Relaxed structures: amorphous Sb25Sn13Ge11Te51

A learned potential made each cell by melting and quenching, and DFT then relaxed it at 0 K.

A cell of the glass, with its volume free (Ge11Sb24Sn13Te50), relaxed in r2SCAN+rVV10:
98
Lattice="14.8388 0 0 0 14.8388 0 0 0 14.8388" pbc="T T T"
Te 0.676 13.623 0.363
Te 3.235 2.092 0.481
Te 4.831 13.46 0.825
Sb 13.541 1.425 1.002
Ge 12.723 5.4 0.997
Te 2.086 5.836 0.98
Sb 10.93 7.393 1.164
Te 2.3 9.903 1.305
Te 11.437 14.288 1.429
Te 7.922 1.706 1.598
Sb 5.789 10.094 1.728
Te 8.633 5.925 1.942
Te 11.497 3.254 2.12
Ge 2.51 14.716 2.111
Sb 8.552 9.503 2.192
Te 13.002 10.485 2.225
Ge 14.539 6.618 2.442
Sn 4.172 7.637 2.431
Ge 14.086 13.025 3.068
Te 5.408 4.883 3.278
Te 9.403 11.941 3.28
Sn 7.109 13.848 3.253
Te 0.051 1.113 3.463
Sn 2.857 3.348 3.482
Sn 0.549 9.194 3.519
Sb 12.088 7.574 3.797
Te 1.589 12.063 4.041
Te 5.322 11.595 4.204
Te 5.023 1.04 4.474
Sb 7.407 2.664 4.533
Te 0.473 5.284 4.6
Te 7.815 8.165 4.616
Sn 11.535 10.479 4.85
Te 9.043 0.295 5.163
Sb 13.386 3.255 5.179
Te 3.424 8.126 5.24
Te 12.682 13.295 5.492
Te 11.221 5.63 5.608
Sb 7.349 10.606 5.967
Sb 5.017 5.865 6.061
Te 3.081 3.806 6.531
Te 1.677 0.074 6.566
Sb 0.308 12.409 6.669
Te 13.545 9.413 7.129
Sb 4.713 1.286 7.418
Te 6.966 3.058 7.488
Sb 0.066 2.203 7.578
Te 6.279 13.603 7.571
Te 10.949 2.832 7.731
Sb 5.419 9.213 7.661
Sn 1.42 7.718 7.821
Sn 8.75 0.731 8.143
Sn 11.859 7.146 8.084
Te 3.233 10.938 8.065
Te 10.203 12.031 8.093
Te 9.335 8.777 8.322
Sb 12.639 0.589 8.419
Te 8.41 6.069 8.453
Te 14.528 5.434 8.636
Ge 12.477 11.003 9.046
Te 4.033 6.474 9.094
Sb 2.385 4.132 9.554
Te 14.289 12.751 9.7
Sb 4.804 12.684 9.854
Sn 10.625 4.833 10.167
Sb 6.468 10.349 10.276
Te 0.936 9.007 10.485
Te 4.601 2.404 10.673
Sb 9.066 11.61 10.759
Sb 6.881 6.763 10.862
Sb 12.835 1.71 11.084
Te 8.778 2.78 11.235
Te 11.902 9.621 11.216
Sb 14.199 6.791 11.335
Te 7.58 13.99 11.301
Ge 6.492 4.084 11.404
Te 0.7 1.436 11.671
Te 11.705 14.11 12.045
Te 1.829 5.418 12.163
Ge 3.124 8.101 12.2
Sn 14.321 10.778 12.449
Te 9.289 6.784 12.527
Te 3.13 11.164 12.505
Te 12.582 4.375 13.286
Sb 5.88 10.617 13.4
Sb 2.964 13.89 13.522
Te 5.597 7.872 13.811
Ge 10.126 0.208 13.985
Sn 0.568 3.284 13.998
Te 5.978 4.34 13.987
Te 14.015 8.244 14.033
Ge 7.948 13.709 13.965
Te 9.311 11.317 14.055
Sn 10.178 2.902 14.303
Ge 8.495 5.02 14.343
Ge 1.783 8.018 14.395
Sn 12.158 12.013 14.458
Sb 5.915 1.121 14.559

A cell of the glass, with its volume free (Ge11Sb26Sn13Te52), relaxed in r2SCAN+rVV10:
102
Lattice="15.091 0 0 0 15.091 0 0 0 15.091" pbc="T T T"
Te 7.342 3.684 0.081
Te 12.18 8.399 0.225
Sb 9.99 2.678 0.264
Te 3.542 3.632 0.446
Sn 3.773 12.842 0.496
Sb 2.768 8.115 0.731
Sb 12.939 5.735 0.849
Sn 6.055 1.271 0.996
Sn 0.516 3.374 1.054
Te 11.748 12.12 1.188
Sb 9.393 10.546 1.427
Te 8.883 6.987 1.538
Ge 0.278 14.368 1.567
Ge 6.252 6.613 1.683
Te 8.757 15.027 1.687
Ge 13.092 0.24 1.815
Sb 7.386 12.581 1.981
Te 5.975 9.234 2.105
Sb 10.568 4.792 2.205
Sb 15.062 11.748 2.244
Te 1.351 5.744 2.666
Te 1.82 1.088 2.764
Te 13.227 2.611 2.948
Te 2.676 11.542 2.977
Ge 13.997 6.654 3.235
Ge 11.727 13.818 3.337
Te 13.842 9.123 3.979
Te 5.85 5.657 4.07
Sb 4.599 1.914 4.191
Te 5.146 14.211 4.159
Te 9.775 10.085 4.31
Ge 8.147 12.172 4.556
Te 14.085 13.041 4.607
Sb 7.156 8.591 4.677
Ge 2.395 13.745 4.801
Sn 0.632 2.743 5.084
Sn 10.834 4.219 5.068
Te 7.371 2.225 5.264
Sn 3.131 5.3 5.28
Sn 11.408 1.239 5.469
Te 13.488 5.366 5.502
Te 2.877 8.217 5.562
Te 5.944 11.128 5.624
Ge 0.589 9.701 6
Te 9.246 6.22 6.218
Te 9.207 13.84 6.231
Te 3.059 1.311 6.495
Ge 6.675 14.985 6.576
Te 14.143 0.883 6.712
Sb 11.877 7.52 7.129
Te 2.323 12.111 7.128
Ge 8.704 10.364 7.617
Te 5.108 5.104 7.688
Sb 7.544 3.608 7.852
Sb 4.381 9.615 7.938
Te 12.814 12.135 7.92
Te 6.957 8.309 8.107
Te 10.459 1.552 8.247
Te 1.054 4.717 8.166
Te 14.701 8.298 8.158
Sb 4.251 13.78 8.523
Sn 3.564 2.955 9.018
Sb 0.183 13.622 9.041
Sb 14.853 2.323 9.206
Te 6.374 1.422 9.337
Sn 11.589 5.624 9.317
Te 10.486 9.067 9.25
Sb 7.939 12.299 9.45
Sn 11.099 13.824 9.845
Sb 13.291 10.157 9.867
Sb 12.149 2.888 10.048
Te 5.255 11.56 10.146
Te 3.292 8.291 10.306
Te 8.889 5.46 10.381
Te 2.582 14.944 10.433
Sb 5.829 7.049 10.658
Te 0.779 11.469 10.835
Sn 1.48 5.788 10.967
Te 13.578 14.99 10.993
Te 13.104 6.679 11.523
Te 4.209 4.505 11.633
Sb 8.799 10.645 11.774
Ge 7.207 14.182 11.752
Te 9.388 0.715 12.11
Sn 7.031 2.741 12.087
Te 11.404 11.897 12.206
Te 0.123 3.485 12.451
Sb 11.044 8.259 12.713
Sb 2.706 2.452 13.026
Te 6.608 8.348 13.025
Sn 14.421 12.621 13.12
Sb 9.114 6.111 13.218
Te 5.406 0.528 13.296
Te 11.328 4.257 13.444
Te 7.402 12.269 13.679
Te 0.859 7.275 13.869
Te 3.075 10.432 13.997
Sb 10.239 13.911 14.248
Te 1.514 14.391 14.278
Te 12.546 0.587 14.382
Sb 4.738 6.232 14.559
Sb 0.252 10.006 14.612

A cell of the glass, with its volume free (Ge11Sb24Sn13Te50), relaxed in r2SCAN+rVV10:
98
Lattice="14.9132 0 0 0 14.9132 0 0 0 14.9132" pbc="T T T"
Te 0.906 8.372 0.647
Te 3.976 2.234 0.867
Sb 14.827 11.045 0.976
Sb 8.513 8.639 1.132
Te 8.526 1.427 1.188
Sn 6.53 3.924 1.386
Te 12.264 6.096 1.373
Sb 7.1 11.228 1.429
Sb 11.571 14.717 1.513
Sb 4.613 14.394 1.63
Te 14.455 14.504 1.614
Te 11.765 2.592 1.962
Te 4.55 6.327 1.963
Te 0.478 3.821 2.07
Ge 2.905 9.027 2.492
Te 12.893 10.219 2.925
Sb 10.663 7.697 2.994
Te 1.79 11.629 3.001
Ge 3.144 3.449 3.281
Te 8.791 5.441 3.274
Te 8.786 12.53 3.251
Ge 0.031 1.561 3.379
Sb 6.643 7.528 3.531
Sn 7.029 0.38 3.807
Sn 13.936 5.921 3.839
Sn 11.862 12.783 3.946
Te 5.212 10.467 4.043
Te 2.471 0.852 4.134
Te 5.967 3.129 4.207
Te 1.809 7.884 4.704
Te 9.402 1.333 5.163
Sb 12.969 1.445 5.198
Sn 0.234 10.399 5.218
Te 11.849 4.322 5.373
Te 8.878 9.134 5.439
Te 14.353 13.645 5.481
Sb 7.237 11.494 5.783
Sn 8.153 4.159 5.929
Te 1.097 4.343 5.933
Te 5.737 6.424 6.135
Te 2.676 11.794 6.534
Te 10.94 11.804 6.507
Te 5.586 14.353 6.498
Sb 3.859 9.154 6.564
Te 12.623 8.332 6.987
Sn 2.81 0.552 7.062
Ge 7.407 8.109 7.317
Sb 14.705 2.249 7.355
Ge 12.908 13.077 7.644
Sb 9.072 14.688 7.598
Te 4.456 2.894 7.651
Ge 12.966 4.274 7.753
Sb 2.78 5.058 8.167
Te 6.157 10.189 8.291
Sb 14.224 6.529 8.512
Te 11.733 0.274 8.687
Te 8.899 6.618 8.772
Ge 1.722 11.382 8.947
Ge 11.021 8.165 9.109
Te 2.169 8.818 9.057
Te 7.953 1.929 9.155
Sb 13.939 11.15 9.26
Sn 5.539 0.193 9.382
Te 11.166 3.783 9.593
Te 10.125 10.444 9.935
Te 0.967 3.861 10.066
Te 7.588 13.134 10.172
Sn 0.665 0.059 10.36
Te 3.009 13.014 10.529
Te 4.722 6.251 10.693
Sb 12.377 6.557 10.788
Sn 13.227 2.318 11.178
Ge 8.453 0.491 11.482
Te 14.123 12.707 11.603
Sn 11.16 12.804 11.621
Sb 2.183 7.009 11.748
Te 13.834 8.865 11.785
Te 5.645 9.657 11.861
Sb 2.92 3.073 11.996
Te 8.144 4.516 11.958
Sn 5.533 12.519 12.492
Te 5.891 0.927 12.595
Te 1.345 0.979 13.077
Te 13.344 4.336 13.239
Sb 5.691 5.345 13.225
Te 12.103 0.548 13.292
Sb 9.455 8.323 13.303
Sb 3.046 9.286 13.357
Te 2.407 5.09 13.917
Sb 12.229 8.891 14.127
Te 8.086 12.716 14.061
Sn 10.714 3.148 14.156
Te 11.441 11.557 14.275
Sb 9.06 5.659 14.367
Sb 5.508 8.206 14.397
Te 3.568 12.519 14.693
Ge 14.035 2.094 14.774
Ge 6.738 14.849 14.903

A cell of the glass, with its volume free (Ge11Sb26Sn13Te52), relaxed in r2SCAN+rVV10:
102
Lattice="15.0837 0 0 0 15.0837 0 0 0 15.0837" pbc="T T T"
Te 14.045 5.926 0.026
Te 7.349 12.135 0.243
Sb 12.357 14.28 0.191
Te 2.783 1.002 0.417
Te 3.094 6.523 0.447
Sn 12.762 3.354 0.664
Sb 3.491 9.452 0.678
Sb 7.833 14.987 0.69
Te 7.156 5.918 0.804
Sb 7.754 8.803 0.827
Sn 8.705 3.356 0.92
Sb 13.253 10.157 0.958
Te 3.329 12.572 1.347
Sb 11.85 7.615 1.848
Te 10.247 15.043 2.184
Ge 0.84 6.777 2.324
Te 1.204 9.469 2.335
Sb 10.359 11.697 2.269
Te 4.176 3.395 2.621
Te 10.89 4.54 2.61
Ge 4.581 6.112 2.689
Sb 5.774 12.124 2.745
Te 5.54 9.17 2.867
Te 6.152 0.16 2.996
Sb 9.519 8.942 3.101
Te 14.458 13.734 3.135
Te 15.053 3 3.195
Sb 12.951 11.344 3.605
Sn 2.102 12.516 4.037
Te 13.564 7.493 4.15
Sn 8.819 6.088 4.303
Te 2.429 6.563 4.542
Te 7.84 3.38 4.626
Sb 2.402 3.706 4.755
Sb 13.165 4.567 4.84
Te 2.711 0.226 4.86
Te 8.177 12.117 4.907
Ge 7.929 14.85 4.961
Sn 14.932 0.52 5.426
Te 11.657 1.778 5.622
Sn 10.586 13.866 5.626
Te 6.395 7.159 5.716
Te 0.595 10.324 5.816
Te 4.587 11.862 5.859
Sn 5.537 4.365 6.154
Sb 3.31 9.488 6.461
Sb 10.662 5.689 6.584
Te 6.108 0.621 6.808
Te 9.877 9.383 6.916
Sb 9.651 3.084 7.229
Te 14.907 4.19 7.17
Ge 3.514 14.621 7.46
Te 12.323 11.949 7.584
Ge 13.33 1.817 7.842
Sn 7.873 11.356 7.868
Sb 8.407 6.989 7.974
Te 14.467 8.046 7.975
Te 0.509 14.013 8.086
Te 9.575 13.76 8.436
Te 3.329 2.064 8.496
Sb 0.038 11.217 8.499
Te 2.887 5.871 8.559
Ge 12.921 14.35 8.798
Te 6.863 4.462 8.915
Sn 12.903 5.556 8.885
Ge 7.292 14.915 9.043
Te 6.017 8.769 9.238
Te 2.808 10.23 9.221
Sb 11.418 9.531 9.35
Te 11.538 2.969 9.574
Ge 1.496 7.875 9.556
Ge 5.144 6.337 9.798
Te 5.677 13.083 10.103
Sn 1.049 1.839 10.252
Te 10.22 6.813 10.428
Te 9.412 10.873 10.84
Sb 8.172 1.566 10.871
Sb 5.357 2.131 11.408
Te 14.298 5.066 11.359
Te 13.149 13.618 11.362
Te 2.239 14.369 11.494
Ge 8.713 8.506 11.925
Sn 0.299 11.443 11.927
Te 2.599 3.666 11.991
Sn 5.986 9.274 12.144
Sb 1.013 7.487 12.212
Te 13.695 9.027 12.219
Te 4.832 6.586 12.397
Sb 4.933 14.525 12.442
Te 8.857 14.404 12.459
Sb 11.458 0.439 12.737
Te 2.74 9.96 12.717
Sb 12.128 6.251 12.946
Sn 7.541 5.272 13.027
Te 14.521 1.711 13.353
Te 10.507 3.663 13.625
Ge 1.151 14.88 13.871
Te 6.069 2.978 14.041
Te 10.18 8.416 14.133
Sb 1.47 3.389 14.543
Sb 11.207 11.682 14.597
Te 15.076 12.65 14.61

A cell of the glass, with its volume free (Ge11Sb24Sn13Te50), relaxed in r2SCAN+rVV10:
98
Lattice="14.8993 0 0 0 14.8993 0 0 0 14.8993" pbc="T T T"
Sb 2.425 0.238 0.401
Sb 0.807 2.541 0.45
Sn 11.25 14.518 0.632
Sn 7.28 1.238 0.902
Te 8.372 4.615 0.918
Te 6.546 8.557 1.036
Te 0.057 12.716 1.118
Sn 12.634 10.662 1.361
Te 7.007 13.217 1.515
Te 3.468 9.904 1.717
Te 3.803 5.379 1.977
Ge 8.387 6.993 1.989
Sb 13.584 1.419 2.093
Ge 2.049 7.481 2.373
Te 10.817 8.044 2.398
Sn 8.884 10.444 2.499
Sb 12.275 3.998 2.566
Te 9.757 0.843 2.943
Sn 1.899 3.331 3.111
Te 14.384 9.21 3.15
Sb 1.475 11.36 3.181
Te 3.334 14.119 3.312
Te 6.133 2.419 3.518
Te 11.158 12.205 3.492
Sn 8.964 3.716 3.676
Te 14.531 5.164 3.825
Sn 5.642 9.343 3.838
Sb 5.827 12.981 4.058
Te 0.129 1.192 4.507
Te 7.63 6.843 4.532
Sb 4.828 5.329 4.664
Sb 11.686 0.341 5.184
Sb 7.159 0.45 5.255
Te 3.548 7.768 5.334
Sb 12.028 10.162 5.351
Ge 9.717 8.514 5.497
Te 0.007 12.873 5.936
Te 11.429 3.029 5.972
Ge 14.257 3.456 6.08
Te 2.831 3.687 6.1
Te 11.361 6.526 6.149
Sb 2.651 14.009 6.266
Sb 3.585 11.201 6.381
Sb 0.893 10.158 6.549
Sb 9.669 13.645 6.557
Ge 6.02 8.202 7.279
Te 5.63 1.188 7.533
Te 6.251 5.489 7.659
Sn 13.299 8.241 7.747
Te 11.593 11.792 7.67
Te 8.632 9.024 8.023
Te 6.629 12.119 7.958
Te 13.097 0.733 8.238
Te 14.689 5.755 8.19
Ge 3.626 5.078 8.264
Sn 8.244 2.77 8.356
Ge 2.289 7.283 8.686
Sn 0.965 2.274 8.844
Sb 9.723 6.533 8.817
Sb 14.359 13.133 8.941
Te 9.317 0.053 9.053
Sb 4.176 11.321 9.197
Te 0.591 10.084 9.316
Te 2.125 14.429 9.328
Ge 6.652 14.352 9.448
Te 4.834 8.614 9.716
Te 3.699 3.058 10.071
Te 11.114 3.859 10.119
Te 11.723 8.047 10.189
Ge 6.092 5.368 10.808
Te 10.076 11.456 11.008
Sb 12.424 1.134 11.131
Te 7.25 2.865 11.127
Sn 13.281 5.678 11.125
Te 1.681 6.593 11.208
Te 8.305 6.899 11.475
Te 0.003 2.464 11.622
Te 13.85 13.548 11.924
Te 6.19 11.04 12.267
Sn 1.786 14.457 12.361
Sb 9.564 4.49 12.465
Te 2.317 11.548 12.51
Te 5.063 14.729 12.515
Sn 2.836 4.007 12.734
Sb 3.436 7.913 12.993
Ge 8.494 11.98 13.006
Te 13.65 9.508 13.102
Sb 11.851 11.66 13.264
Te 5.172 5.687 13.441
Te 8.946 14.547 13.545
Te 11.473 6.426 13.638
Te 11.476 2.17 13.974
Sb 4.571 12.416 14.16
Sb 4.612 1.889 14.389
Te 9.573 10.142 14.561
Ge 0.888 10.339 14.588
Sb 13.113 4.41 14.722
Te 1.26 7.074 14.681

A cell of the glass, with its volume free (Ge11Sb26Sn13Te52), relaxed in r2SCAN+rVV10:
102
Lattice="14.9832 0 0 0 14.9832 0 0 0 14.9832" pbc="T T T"
Ge 2.682 12.673 0.064
Te 1.479 4.017 0.2
Sb 2.537 0.387 0.302
Sn 9.135 0.578 0.269
Sb 9.811 7.898 0.256
Sn 4.205 5.173 0.526
Sb 5.375 1.026 0.61
Sb 6.033 9.504 0.95
Te 12.437 4.701 1.186
Sn 13.236 12.178 1.247
Te 1.035 10.975 1.319
Te 8.398 3.524 1.445
Te 4.929 12.345 1.496
Sb 8.781 10.32 1.557
Te 11.69 0.663 1.772
Sb 0.254 6.077 1.807
Te 2.846 7.525 1.902
Sn 0.328 1.663 2.184
Sb 5.097 2.936 2.8
Te 8.085 14.036 2.765
Te 14.654 13.864 3.308
Sn 10.977 3.04 3.404
Te 11.941 10.581 3.488
Sb 3.452 10.748 3.54
Te 10.324 6.716 3.638
Te 6.476 7.16 3.583
Te 13.957 8.56 3.598
Te 2.717 2.09 4.136
Sb 8.569 9.045 4.149
Sb 7.236 1.349 4.209
Te 13.907 3.397 4.269
Sn 10.605 13.378 4.407
Sn 8.158 4.873 4.778
Sb 2.48 5.516 4.796
Sb 2.095 12.98 4.953
Te 5.897 10.802 5.088
Sb 12.594 6.799 5.418
Te 2.523 8.412 5.623
Te 5.404 14.639 5.586
Te 10.58 0.95 5.889
Te 4.841 4.866 6.094
Sb 0.253 11.035 6.129
Te 14.942 1.623 6.158
Sb 5.317 8.141 6.165
Te 8.935 12.069 6.428
Te 12.964 12.854 6.799
Sb 3.959 1.749 7.104
Te 0.62 5.542 7.104
Te 8.262 6.711 7.087
Ge 12.798 0.537 7.189
Te 7.792 2.733 7.322
Te 12.149 8.782 7.344
Ge 3.444 12.547 7.503
Te 11.575 4.301 7.602
Sb 7.458 14.198 7.812
Ge 1.7 3.283 8.215
Te 2.247 14.841 8.4
Te 1.487 11.061 8.645
Sb 10.893 11.777 8.711
Sb 6.69 5.146 8.945
Sn 2.445 7.048 9.034
Sn 10.428 7.116 9.082
Sb 5.686 12.137 9.104
Te 4.59 9.257 9.23
Sn 9.906 2.641 9.349
Sn 13.556 5.312 9.376
Te 8.618 9.548 9.45
Ge 14.548 13.536 9.671
Sb 12.757 0.807 9.845
Te 5.788 1.304 9.768
Te 9.575 13.998 10.037
Ge 6.676 7.784 10.086
Te 14.798 2.756 10.219
Te 3.118 4.511 10.189
Te 0.545 8.225 10.887
Sb 4.359 14.028 10.928
Te 13.033 11.656 10.958
Te 8.513 4.621 11.064
Ge 12.207 8.576 11.815
Sn 8.321 11.768 12.019
Ge 0.693 14.101 11.985
Sb 7.483 1.486 12.138
Te 12.319 5.772 12.096
Sn 11.747 13.91 12.353
Sb 0.185 5.884 12.463
Te 2.2 11.953 12.54
Te 2.373 1.11 12.578
Ge 6.118 7.865 12.55
Te 9.549 8.789 12.564
Te 3.799 6.565 12.891
Te 11.052 2.107 13.039
Te 6.34 13.94 13.035
Te 5.745 10.387 13.222
Te 5.389 2.939 13.496
Te 14.075 14.364 14.092
Te 10.055 12.711 14.327
Sb 10.173 4.503 14.437
Sb 2.23 8.897 14.414
Te 12.867 9.131 14.422
Ge 14.912 7.52 14.547
Te 7.124 6.81 14.764
Ge 13.213 2.089 14.913
